Relaxed point defects in LaNb7O12 (P21/c)

Each is one defect in a periodic cell, named by the atoms that it adds and removes. Nearby atoms may have rearranged, and its site needn't be the most stable one. Unless it was free, the lattice is the bulk crystal's, which may come from another functional.

One interstitial Li atom (La4LiNb28O48, charge -1, atomic moments summing to 1.8 μB), loosely relaxed in r2SCAN:
81
Lattice="0 9.2244 0 -2.5681 0 10.0177 10.7969 0 0.0052" pbc="T T T"
O 0.04 0.019 0.081
O 4.53 2.258 0.189
Nb 4.396 5.815 0.305
Nb 9.095 3.43 0.372
O 9.03 7.045 0.406
La 3.615 0.078 0.485
O 7.585 2.07 0.773
Nb 7.521 5.652 0.907
Nb 1.374 3.572 1.178
O 1.234 7.016 1.213
O 5.83 0.005 1.403
Li 0.755 1.138 1.4
O 5.788 4.567 1.395
Nb 10.326 8.008 1.607
O -0.389 2.472 1.823
O 4.041 7.124 1.847
Nb 4.044 3.481 1.855
O 8.719 4.56 2.148
O 8.654 9.114 2.06
O 2.514 2.095 2.171
Nb 2.511 5.774 2.337
Nb 7.099 1.129 2.675
O 6.951 6.7 2.796
O 0.765 9.159 2.833
O 0.916 4.585 2.964
O 5.543 2.49 3.115
O 9.953 6.971 3.207
Nb 5.494 8.109 3.155
Nb -0.863 3.614 3.438
O 3.767 4.619 3.588
O 3.741 9.214 3.591
O 8.351 2.382 3.798
Nb 8.153 8.048 3.845
Nb 1.989 1.067 4.088
O 1.986 6.701 4.22
La 6.073 4.751 4.485
O 0.489 2.442 4.556
Nb 0.448 8.036 4.622
Nb 5.161 1.233 4.672
O 4.995 6.872 4.805
O -1.264 4.62 5.015
O -1.268 9.211 5.015
O 3.266 2.337 5.189
Nb 3.114 7.982 5.323
Nb 7.821 1.179 5.399
La 2.183 4.464 5.513
O 7.761 6.765 5.451
O 6.288 2.522 5.782
Nb 6.266 8.149 5.933
Nb 0.108 1.164 6.182
O -0.074 6.831 6.215
O 4.523 0.008 6.395
O 4.495 4.58 6.414
Nb 9.095 5.683 6.638
Nb 2.787 1.108 6.852
O -1.696 2.172 6.862
O 2.714 6.698 6.866
O 7.347 4.672 7.051
O 7.437 0.031 7.185
O 1.309 2.502 7.219
Nb 1.197 8.084 7.323
Nb 5.783 3.457 7.674
O 5.637 7.113 7.798
O -0.487 4.661 7.854
O -0.364 0.072 7.971
O 4.265 2.078 8.141
Nb 4.177 5.696 8.15
O 8.654 6.826 8.183
Nb -2.129 1.023 8.405
O 2.44 4.587 8.607
O 2.505 9.193 8.585
O 7.052 2.205 8.806
Nb 6.848 5.76 8.804
Nb 0.674 3.53 9.092
O 0.721 7.139 9.22
La 4.812 9.073 9.469
O -0.866 2.178 9.626
Nb -0.824 5.828 9.61
Nb 3.865 3.351 9.687
O 3.697 6.949 9.806
O -2.565 4.665 10.008

One interstitial Li atom (La4LiNb28O48, atomic moments summing to 0.9 μB), loosely relaxed in r2SCAN:
81
Lattice="0 9.2244 0 -2.5681 0 10.0177 10.7969 0 0.0052" pbc="T T T"
O 0.034 0.038 0.082
O 4.52 2.278 0.191
Nb 4.388 5.83 0.31
Nb 9.084 3.445 0.374
O 9.021 7.061 0.417
La 3.608 0.091 0.5
O 7.575 2.09 0.779
Nb 7.508 5.675 0.914
Nb 1.363 3.585 1.175
O 1.218 7.029 1.219
O 5.828 0.019 1.409
Li 0.738 1.151 1.409
O 5.786 4.582 1.405
Nb 10.318 8.022 1.609
O -0.402 2.487 1.827
Nb 4.035 3.501 1.857
O 4.031 7.133 1.855
O 8.653 9.133 2.07
O 2.503 2.116 2.17
O 8.736 4.587 2.159
Nb 2.499 5.786 2.338
Nb 7.086 1.14 2.678
O 6.944 6.718 2.802
O 0.75 9.176 2.839
O 0.879 4.603 2.959
O 5.536 2.503 3.116
O 9.947 6.99 3.208
Nb 5.485 8.124 3.158
Nb -0.877 3.625 3.434
O 3.731 0.006 3.591
O 3.743 4.632 3.59
O 8.355 2.406 3.799
Nb 8.148 8.064 3.849
Nb 1.985 1.086 4.086
O 1.973 6.716 4.224
La 6.052 4.765 4.477
O 0.475 2.468 4.551
Nb 0.439 8.056 4.623
Nb 5.153 1.249 4.677
O 4.985 6.891 4.809
O -1.278 0.003 5.02
O -1.272 4.635 5.014
O 3.257 2.353 5.191
Nb 3.103 8.002 5.324
Nb 7.811 1.194 5.403
La 2.187 4.482 5.53
O 7.753 6.774 5.461
O 6.282 2.537 5.785
Nb 6.251 8.159 5.938
Nb 0.099 1.181 6.183
O -0.095 6.843 6.221
O 4.518 0.025 6.403
O 4.499 4.598 6.419
Nb 9.091 5.702 6.644
Nb 2.777 1.122 6.852
O -1.708 2.189 6.863
O 2.703 6.722 6.873
O 7.361 4.685 7.064
O 7.435 0.046 7.19
O 1.299 2.515 7.217
Nb 1.19 8.103 7.326
Nb 5.776 3.475 7.68
O 5.63 7.126 7.804
O -0.517 4.669 7.851
O -0.383 0.09 7.97
O 4.257 2.097 8.142
Nb 4.166 5.712 8.153
O 8.645 6.844 8.181
Nb -2.14 1.04 8.401
O 2.426 4.605 8.605
O 2.485 9.212 8.585
O 7.055 2.221 8.812
Nb 6.84 5.779 8.812
Nb 0.668 3.539 9.088
O 0.712 7.152 9.223
La 4.799 9.09 9.464
O -0.884 2.201 9.616
Nb -0.837 5.849 9.612
Nb 3.859 3.371 9.688
O 3.688 6.96 9.811
O 8.222 4.682 10.017

One interstitial Li atom (La8LiNb56O96, charge +1), loosely relaxed in r2SCAN:
161
Lattice="8.2289 0 10.0229 2.5681 9.2244 -10.0177 -2.5681 9.2244 10.0177" pbc="T T T"
O 3.399 9.21 -7.189
Nb 4.575 10.316 -5.918
O 3.055 11.685 -5.463
Nb 3.006 8.044 -5.399
O 1.295 9.235 -5.038
O 1.284 13.825 -5.012
O 2.466 6.821 -3.811
Nb 2.659 10.395 -3.833
O 7.083 9.224 -3.588
O 0.857 11.408 -3.18
O 5.269 6.713 -3.127
Nb 5.335 10.33 -3.146
O 3.864 11.732 -2.8
Nb 3.741 8.082 -2.68
O 2.066 4.644 -2.182
O 2.045 13.865 -2.159
O 2.161 9.293 -2.068
Nb 0.42 10.266 -1.62
O 5.004 9.202 -1.416
Nb 3.27 3.532 -0.929
Nb 3.267 12.758 -0.92
O 3.242 7.129 -0.79
O 1.757 2.154 -0.462
La 7.289 9.101 -0.545
O 1.76 11.368 -0.457
Nb 1.716 5.788 -0.398
Nb 1.712 15.018 -0.387
Nb 6.425 12.602 -0.316
O 6.28 6.953 -0.176
O 0.004 4.606 -0.012
O -0.014 13.847 0.056
O 4.536 11.49 0.191
Nb 4.377 5.848 0.318
La 3.455 9.361 0.525
O 7.555 11.316 0.785
Nb 1.371 3.441 1.174
O 1.182 7.012 1.206
Nb 1.388 12.645 1.174
O 1.076 16.177 1.238
O 5.801 4.592 1.412
O 5.776 9.241 1.42
O 5.795 13.832 1.407
Nb -0.41 8.17 1.596
Nb 10.385 8.373 1.598
O -0.428 2.399 1.833
O -0.424 11.616 1.842
Nb 4.053 3.503 1.857
O 3.982 7.116 1.869
Nb 4.054 12.73 1.855
Li -0.448 14.97 1.915
O 3.961 16.35 1.875
O 8.617 9.168 2.018
O 2.584 2.105 2.205
O 2.591 11.318 2.212
Nb 2.458 5.747 2.329
Nb 2.468 14.973 2.338
Nb 7.031 10.374 2.675
O 6.94 6.714 2.8
O 0.78 9.181 2.841
O 0.871 4.537 2.938
O 0.799 13.79 2.881
O 9.957 7.093 3.148
Nb 5.461 8.11 3.149
O 5.522 11.732 3.145
Nb -0.866 3.556 3.398
Nb -0.879 12.649 3.459
O 3.724 4.622 3.587
O 3.724 9.199 3.607
O 3.708 13.841 3.594
Nb 8.141 8.055 3.826
O 8.326 11.627 3.784
Nb 2.007 10.283 4.079
O 1.956 6.693 4.222
O 1.956 15.921 4.226
La 6.04 4.753 4.487
O 0.518 11.688 4.548
La 6.06 13.975 4.491
Nb 0.431 8.032 4.612
Nb 5.138 1.228 4.7
Nb 5.142 10.457 4.702
O 4.986 6.875 4.817
O 4.983 16.092 4.83
O -1.278 9.232 4.987
O 3.263 2.347 5.217
O 3.256 11.559 5.207
Nb 3.093 7.971 5.332
Nb 3.093 17.204 5.337
O 7.767 6.769 5.447
Nb 7.807 10.405 5.392
La 2.173 4.467 5.534
La 2.203 13.694 5.567
O 6.277 2.512 5.796
O 6.28 11.743 5.799
Nb 6.258 8.14 5.932
O -0.103 6.814 6.219
Nb 0.101 10.378 6.181
O 4.503 4.596 6.43
O 4.518 9.219 6.418
O 4.508 13.82 6.435
Nb 9.102 5.655 6.611
Nb 9.099 14.881 6.62
O -1.702 11.439 6.803
O 2.692 6.706 6.884
Nb 2.776 10.321 6.868
O 7.354 4.682 7.057
O 7.357 13.901 7.076
O 7.468 9.253 7.167
O 1.302 11.724 7.209
Nb 1.174 8.076 7.343
Nb 5.767 3.471 7.682
Nb 5.769 12.691 7.689
O 5.65 7.114 7.808
O 5.658 16.352 7.839
O -0.407 9.304 7.936
O 4.25 11.316 8.144
O 4.248 2.099 8.151
Nb 4.175 5.716 8.16
O 8.663 6.789 8.17
Nb 4.184 14.939 8.172
O 8.658 16.014 8.184
Nb -2.135 10.328 8.351
O 2.432 4.622 8.614
O 2.443 9.199 8.597
O 2.44 13.839 8.609
O 7.054 2.204 8.801
Nb 6.86 5.775 8.834
O 7.054 11.424 8.799
Nb 6.858 14.997 8.844
O 0.654 7.144 9.244
La 4.772 9.061 9.484
Nb 3.857 12.588 9.698
O 3.698 6.949 9.828
O -2.538 9.223 9.978
O 8.229 9.221 10.016
O 1.967 11.491 10.207
Nb 1.8 5.85 10.336
Nb 6.52 3.427 10.408
Nb 6.506 12.621 10.405
O 6.477 7.065 10.464
La 0.913 9.376 10.542
O 6.562 16.215 10.543
O 4.979 11.291 10.804
Nb 4.97 5.689 10.943
Nb 4.961 14.903 10.947
O 3.206 9.218 11.437
O 6.062 9.137 12.075
O 6.183 4.573 12.182
O 6.251 13.794 12.173
Nb 4.46 10.335 12.684
O 4.361 6.701 12.828
O 7.375 7.037 13.187
Nb 2.884 8.098 13.178
O 2.946 11.709 13.154
O 1.153 9.207 13.633
Nb 5.572 8.043 13.843
O 5.705 11.63 13.783
O 6.949 13.829 15.003
Nb 5.226 10.388 15.409
O 5.188 6.758 15.479
Nb 3.685 8.136 15.962
O 4.905 9.261 17.184
